Relaxed surfaces of AsBiSe3 (Pnma)

Miller indices refer to the conventional cell with roughly a = 11.8 Å, b = 4.0 Å, c = 11.4 Å. A slab's termination, or an adsorbate's site, needn't be the most stable one. Unless it was free, the lattice is the bulk crystal's, which may come from another functional.

A (301) slab (12 As, 12 Bi and 36 Se atoms), relaxed in r2SCAN+rVV10 with the first 30 atoms held:
60
Lattice="3.9175 0 0 0 34.6797 0 0 0 28.9337" pbc="T T F"
Se 0.979 24.217 11.666
Bi 2.938 21.963 12.219
Se 0.979 19.832 12.328
Bi 2.938 5.116 12.41
As 0.979 8.645 12.482
As 2.938 12.494 12.563
Bi 0.979 16.023 12.635
Se 2.938 1.307 12.716
Bi 0.979 33.855 12.825
Se 2.938 31.602 13.378
Se 2.938 9.64 13.833
As 0.979 29.36 13.787
Se 0.979 6.619 13.925
Se 2.938 27.715 14.117
Se 0.979 13.877 14.374
Se 2.938 17.318 14.56
Se 0.979 3.48 14.816
Se 2.938 24.575 15.009
As 2.938 1.834 15.147
Se 0.979 21.554 15.101
Se 0.979 34.272 15.556
Bi 2.938 32.019 16.109
Se 0.979 29.888 16.218
Bi 2.938 15.171 16.299
As 0.979 18.7 16.371
As 2.938 22.549 16.452
Bi 0.979 26.078 16.524
Se 2.938 11.362 16.605
Bi 0.979 9.231 16.715
Se 2.938 6.977 17.267
Se 2.938 3.274 7.668
Bi 0.979 5.122 8.824
Se 2.938 25.98 8.763
Se 0.979 0.188 9.036
Bi 0.979 23.863 9.054
Se 2.938 21.65 9.52
As 2.938 1.696 9.555
Se 2.938 17.68 10.039
As 0.979 19.277 9.975
Se 2.938 6.855 10.339
Se 0.979 28.325 10.813
Se 0.979 3.518 10.92
As 2.938 26.735 11.098
Se 2.938 14.504 11.169
Se 0.979 11.485 11.264
Se 2.938 19.709 17.67
As 0.979 4.459 17.836
Se 0.979 16.69 17.764
Se 2.938 27.676 18.014
Se 2.938 2.87 18.121
Se 0.979 24.339 18.595
Se 0.979 13.514 18.894
As 2.938 11.917 18.959
Se 0.979 9.544 19.413
As 0.979 29.498 19.379
Bi 2.938 7.331 19.88
Se 2.938 31.006 19.897
Bi 2.938 26.072 20.11
Se 0.979 5.214 20.171
Se 0.979 27.92 21.265
